Relaxed structures from a DFT study of one Co atom on free-standing monolayer 1T-HfSe2 with one Se vacancy in the upper face

They can include metastable forms and reference structures, such as a clean host or a free molecule. Learned potentials proposed many of the starting structures, and made any amorphous part.

A slab (CoHf16Se31, net moment 1 μB), relaxed in r2SCAN+rVV10:
48
Lattice="15.019 0 0 -7.5095 13.0068 0 0 0 17" pbc="T T F"
Se 5.566 11.889 6.747
Se 0.076 2.201 6.914
Se 11.154 2.231 6.935
Se 7.505 8.551 6.935
Se -5.57 11.979 6.915
Se -1.879 5.428 7.027
Se 3.774 8.638 7.018
Se -3.753 8.673 7.027
Se 0.018 8.686 7.02
Se 1.854 11.964 7.018
Se 3.838 2.22 7.054
Se 7.496 2.201 7.121
Se 1.939 5.421 7.065
Se 5.651 5.399 7.121
Se 9.376 5.418 7.1
Se -1.85 11.983 7.065
Hf 13.135 1.113 8.225
Hf 7.527 10.826 8.226
Hf 1.983 1.15 8.433
Hf 3.786 10.862 8.46
Hf 9.41 1.105 8.599
Hf 0.018 4.368 8.553
Hf 11.28 4.355 8.614
Hf -1.855 7.605 8.576
Hf 1.89 7.616 8.6
Hf 5.658 7.604 8.599
Hf 9.408 7.599 8.614
Hf -3.722 10.846 8.553
Hf 0.026 10.843 8.6
Hf 5.685 1.082 8.7
Hf 7.522 4.347 8.734
Hf 3.775 4.39 8.7
Se 13.209 3.104 10.017
Se 9.289 9.894 10.017
Se 3.659 0.011 10.128
Se 11.434 0.003 10.078
Se 1.835 3.171 10.128
Se 0.011 6.494 10.136
Se -1.884 9.777 10.136
Se 1.947 9.8 10.107
Se 5.716 9.908 10.078
Co 6.375 12.357 10.103
Se 9.454 3.242 10.202
Se -3.726 6.525 10.171
Se 3.772 6.565 10.21
Se 7.531 6.573 10.202
Se 0.058 12.998 10.21
Se 5.645 3.264 10.253

A slab (CoHf16Se31, net moment 3 μB), relaxed in r2SCAN+rVV10:
48
Lattice="15.019 0 0 -7.5095 13.0068 0 0 0 17" pbc="T T F"
Se -0.019 2.278 6.746
Se 3.838 2.272 6.94
Se 11.138 2.272 6.939
Se -5.666 11.883 6.912
Se 5.625 11.883 6.91
Se -1.943 5.459 7.017
Se 1.901 5.458 7.013
Se -0.022 8.689 7.022
Se -1.895 11.961 7.026
Se 1.852 11.961 7.027
Se 7.488 2.217 7.099
Se 5.642 5.451 7.122
Se 9.335 5.452 7.118
Se 7.489 8.609 7.051
Se -3.811 8.657 7.061
Se 3.77 8.656 7.06
Hf 1.882 1.111 8.23
Hf 13.095 1.111 8.228
Hf 7.489 10.75 8.422
Hf -0.022 4.33 8.456
Hf 5.617 1.1 8.616
Hf 9.36 1.101 8.615
Hf 3.736 4.342 8.602
Hf 11.242 4.342 8.602
Hf -1.884 7.596 8.596
Hf 1.841 7.594 8.596
Hf -3.76 10.842 8.553
Hf -0.021 10.847 8.574
Hf 3.716 10.842 8.55
Hf 7.489 4.36 8.733
Hf 5.579 7.58 8.696
Hf 9.398 7.578 8.696
Se 3.569 0.053 10.018
Se 11.408 0.052 10.016
Co -0.022 1.342 10.106
Se -1.81 3.143 10.081
Se 1.767 3.143 10.078
Se -0.021 6.461 10.107
Se -1.915 9.787 10.134
Se 1.874 9.788 10.135
Se 5.667 9.871 10.121
Se 9.309 9.871 10.124
Se 7.489 0.003 10.167
Se 5.564 3.237 10.206
Se 9.412 3.236 10.203
Se -3.734 6.497 10.206
Se 3.692 6.497 10.205
Se 7.488 6.526 10.254

A slab (CoHf16Se31, net moment 3 μB), relaxed in r2SCAN+rVV10:
48
Lattice="15.019 0 0 -7.5095 13.0068 0 0 0 17" pbc="T T F"
Se -0.04 2.273 6.82
Se -5.599 11.898 6.824
Se 3.768 2.218 6.94
Se 5.544 11.912 6.852
Se 11.168 2.23 6.955
Se -1.955 5.446 7.017
Se 1.877 5.45 7
Se 7.479 8.62 6.96
Se -3.806 8.653 7.019
Se -0.037 8.691 7.024
Se 3.728 8.661 7.009
Se -1.887 11.968 6.999
Se 1.82 11.966 7.007
Se 7.476 2.212 7.077
Se 5.617 5.432 7.079
Se 9.34 5.434 7.089
Hf 1.797 1.08 8.327
Hf 13.128 1.102 8.317
Hf 7.482 10.882 8.322
Hf -0.032 4.348 8.494
Hf -3.794 10.868 8.496
Hf 3.722 10.861 8.516
Hf 5.569 1.103 8.577
Hf 9.365 1.101 8.593
Hf 3.704 4.334 8.579
Hf 11.234 4.348 8.607
Hf -1.906 7.611 8.579
Hf 1.848 7.604 8.579
Hf 5.6 7.621 8.597
Hf 9.347 7.618 8.61
Hf -0.035 10.868 8.579
Hf 7.463 4.35 8.676
Se 3.593 0.029 10.042
Se 11.349 0.029 10.043
Co 0.014 0.053 9.99
Se 1.784 3.158 10.042
Se 5.662 9.877 10.045
Se 7.466 0.014 10.143
Se 13.184 3.135 10.051
Se -0.037 6.486 10.102
Se 3.708 6.52 10.145
Se -1.945 9.794 10.102
Se 1.867 9.791 10.107
Se 9.274 9.911 10.054
Se 5.56 3.251 10.169
Se 9.381 3.252 10.177
Se 11.237 6.527 10.16
Se 7.471 6.559 10.18

A slab (CoHf16Se31, net moment 1 μB), relaxed in r2SCAN+rVV10:
48
Lattice="15.019 0 0 -7.5095 13.0068 0 0 0 17" pbc="T T F"
Se -5.573 11.888 6.747
Se -0.082 2.202 6.91
Se 3.86 2.23 6.933
Se 7.508 8.548 6.933
Se 5.561 11.976 6.91
Se 1.873 5.427 7.026
Se -3.782 8.635 7.019
Se -0.025 8.684 7.02
Se 3.746 8.67 7.026
Se -1.86 11.964 7.018
Se 7.517 2.2 7.122
Se 11.178 2.217 7.056
Se -1.947 5.419 7.065
Se 5.638 5.416 7.1
Se 9.362 5.397 7.122
Se 1.842 11.983 7.065
Hf 1.877 1.114 8.222
Hf 7.482 10.824 8.223
Hf 13.037 1.144 8.434
Hf -3.793 10.861 8.456
Hf 5.603 1.104 8.599
Hf -0.025 4.366 8.551
Hf 3.732 4.354 8.612
Hf -1.897 7.614 8.601
Hf 1.848 7.604 8.577
Hf 5.604 7.597 8.612
Hf 9.355 7.602 8.6
Hf -0.034 10.842 8.601
Hf 3.715 10.845 8.55
Hf 9.331 1.08 8.7
Hf 7.491 4.346 8.734
Hf 11.239 4.385 8.7
Se 1.804 3.103 10.015
Se 5.723 9.892 10.015
Se 3.572 0.001 10.074
Se 11.355 0.008 10.128
Se 13.18 3.168 10.128
Se -0.017 6.491 10.136
Se -1.954 9.799 10.105
Se 1.879 9.775 10.136
Se 9.294 9.912 10.074
Co -6.401 12.366 10.102
Se 5.559 3.241 10.202
Se 3.721 6.522 10.171
Se -3.779 6.564 10.211
Se 7.481 6.571 10.202
Se -0.066 12.997 10.21
Se 9.369 3.262 10.253

A slab (CoHf16Se31, net moment 3 μB), relaxed in r2SCAN+rVV10:
48
Lattice="15.019 0 0 -7.5095 13.0068 0 0 0 17" pbc="T T F"
Se 0.021 2.16 6.917
Se 3.892 2.249 6.857
Se 11.089 2.252 6.855
Se 7.494 8.482 6.856
Se -5.63 11.949 6.915
Se 7.491 2.192 7.014
Se -1.898 5.418 6.968
Se 1.899 5.428 6.976
Se 5.642 5.396 7.013
Se 9.36 5.408 7.004
Se 3.746 8.634 6.961
Se -3.768 8.657 6.968
Se -0.01 8.667 6.961
Se -1.861 11.943 6.976
Se 1.838 11.938 6.961
Se 5.641 11.932 6.961
Hf 2.106 1.218 8.245
Hf 12.987 1.26 8.265
Hf 7.584 10.623 8.266
Hf 9.382 1.09 8.549
Hf 0.001 4.348 8.497
Hf -1.88 7.59 8.511
Hf 1.863 7.578 8.531
Hf 5.631 7.585 8.548
Hf -3.745 10.835 8.496
Hf -0.015 10.833 8.53
Hf 3.675 10.795 8.464
Hf 5.708 1.074 8.584
Hf 7.5 4.332 8.627
Hf 3.785 4.408 8.582
Hf 11.233 4.389 8.56
Hf 9.413 7.536 8.561
Co 5.75 11.994 9.4
Se 3.649 0.031 10.004
Se 1.85 3.147 10.003
Se 13.165 3.194 10.023
Se 9.346 9.81 10.024
Se 11.281 0.069 10.076
Se 5.615 3.246 10.139
Se 9.396 3.246 10.126
Se -3.751 6.508 10.144
Se -0.012 6.484 10.077
Se 3.73 6.511 10.145
Se 7.507 6.518 10.126
Se 5.699 9.74 10.077
Se -1.902 9.757 10.077
Se 1.874 9.756 10.09
Se -0.008 12.984 10.145

A slab (CoHf16Se31, net moment 3 μB), relaxed in r2SCAN+rVV10:
48
Lattice="15.019 0 0 -7.5095 13.0068 0 0 0 17" pbc="T T F"
Se 3.851 2.225 6.874
Se 11.164 2.225 6.874
Se -0.002 2.27 6.854
Se 7.508 8.559 6.874
Se -5.546 11.873 6.854
Se 5.542 11.874 6.853
Se 7.508 2.188 7.013
Se -1.89 5.436 7
Se 1.885 5.436 7
Se 5.646 5.411 7.013
Se 9.368 5.412 7.013
Se -3.748 8.656 7
Se -0.002 8.672 6.995
Se 3.744 8.656 7
Se -1.861 11.925 7
Se 1.856 11.924 6.999
Co 15.017 0 7.288
Hf 2.037 1.179 8.331
Hf 12.977 1.178 8.331
Hf 7.508 10.653 8.332
Hf -0.001 4.322 8.533
Hf -3.771 10.847 8.533
Hf 3.767 10.849 8.533
Hf 5.667 1.067 8.558
Hf 9.347 1.069 8.557
Hf 7.508 4.335 8.633
Hf 3.757 4.378 8.557
Hf 11.26 4.378 8.557
Hf -1.871 7.595 8.567
Hf 1.864 7.595 8.567
Hf 5.595 7.565 8.557
Hf 9.417 7.563 8.558
Hf -0.002 10.829 8.567
Se 3.675 0.031 10.05
Se 11.34 0.031 10.05
Se 1.861 3.17 10.049
Se 13.153 3.171 10.049
Se 5.694 9.809 10.05
Se 9.32 9.81 10.05
Se 7.508 0.003 10.146
Se 5.609 3.241 10.118
Se 9.405 3.24 10.118
Se -0.002 6.479 10.111
Se 3.755 6.503 10.147
Se 7.508 6.529 10.118
Se 11.26 6.503 10.147
Se -1.901 9.768 10.112
Se 1.897 9.769 10.111

A slab (CoHf16Se31, net moment 3 μB), relaxed in r2SCAN+rVV10:
48
Lattice="15.019 0 0 -7.5095 13.0068 0 0 0 17" pbc="T T F"
Se -0.002 2.286 6.739
Se 3.861 2.273 6.923
Se 11.154 2.273 6.923
Se -5.643 11.876 6.915
Se 5.638 11.877 6.915
Se -1.931 5.463 7.022
Se 1.927 5.463 7.022
Se -0.002 8.688 7.03
Se -1.874 11.958 7.03
Se 1.869 11.958 7.03
Se 7.507 2.226 7.098
Se 5.661 5.458 7.134
Se 9.354 5.458 7.134
Se 7.507 8.63 7.073
Se -3.79 8.658 7.072
Se 3.785 8.658 7.072
Hf 1.901 1.119 8.219
Hf 13.114 1.119 8.219
Hf -0.002 4.345 8.438
Hf 7.507 10.786 8.456
Hf 5.632 1.106 8.607
Hf 9.383 1.106 8.607
Hf 3.755 4.346 8.602
Hf 11.26 4.346 8.603
Hf -1.867 7.612 8.611
Hf 1.863 7.613 8.612
Hf -3.745 10.858 8.559
Hf -0.002 10.868 8.584
Hf 3.741 10.858 8.559
Hf 7.507 4.36 8.739
Hf 5.6 7.596 8.71
Hf 9.414 7.596 8.71
Se 3.59 0.068 10.019
Se 11.424 0.068 10.019
Co -0.001 1.272 10.098
Se -1.779 3.139 10.064
Se 1.775 3.139 10.064
Se -0.002 6.461 10.107
Se -1.897 9.8 10.14
Se 1.893 9.8 10.141
Se -5.681 9.884 10.136
Se 5.677 9.884 10.137
Se 7.507 0.019 10.176
Se 5.582 3.246 10.202
Se 9.432 3.246 10.202
Se -3.717 6.499 10.22
Se 3.712 6.499 10.22
Se 7.507 6.534 10.261

A slab (Hf16Se31), relaxed in r2SCAN+rVV10:
47
Lattice="15.019 0 0 -7.5095 13.0068 0 0 0 17" pbc="T T F"
Se 3.916 2.262 6.817
Se 11.077 2.261 6.817
Se 7.496 8.465 6.817
Se -0.014 2.088 7.021
Se 7.495 2.185 7.012
Se -1.904 5.417 6.983
Se 1.876 5.416 6.983
Se 5.639 5.401 7.012
Se 9.352 5.402 7.013
Se -3.772 8.652 6.984
Se -0.014 8.665 6.952
Se 3.743 8.651 6.982
Se -1.882 11.925 6.983
Se 1.852 11.925 6.982
Se -5.709 11.952 7.022
Se 5.681 11.952 7.019
Hf 2.161 1.249 8.252
Hf 12.831 1.248 8.254
Hf 7.495 10.49 8.255
Hf -0.014 4.346 8.511
Hf -1.884 7.586 8.527
Hf 1.856 7.587 8.526
Hf -3.754 10.825 8.512
Hf -0.013 10.823 8.526
Hf 3.728 10.826 8.508
Hf 5.696 1.068 8.582
Hf 9.296 1.068 8.58
Hf 7.496 4.329 8.636
Hf 3.771 4.401 8.582
Hf 11.221 4.4 8.581
Hf 5.572 7.519 8.581
Hf 9.42 7.519 8.582
Se 3.663 0.032 10.016
Se 11.328 0.031 10.015
Se 1.857 3.157 10.015
Se 13.134 3.157 10.015
Se 5.689 9.798 10.015
Se 9.301 9.798 10.016
Se 5.608 3.239 10.133
Se 9.383 3.239 10.133
Se -0.014 6.476 10.089
Se 7.495 6.509 10.133
Se -1.909 9.759 10.09
Se 1.881 9.759 10.089
Se -3.754 6.505 10.183
Se 3.726 6.506 10.183
Se -0.013 12.983 10.183
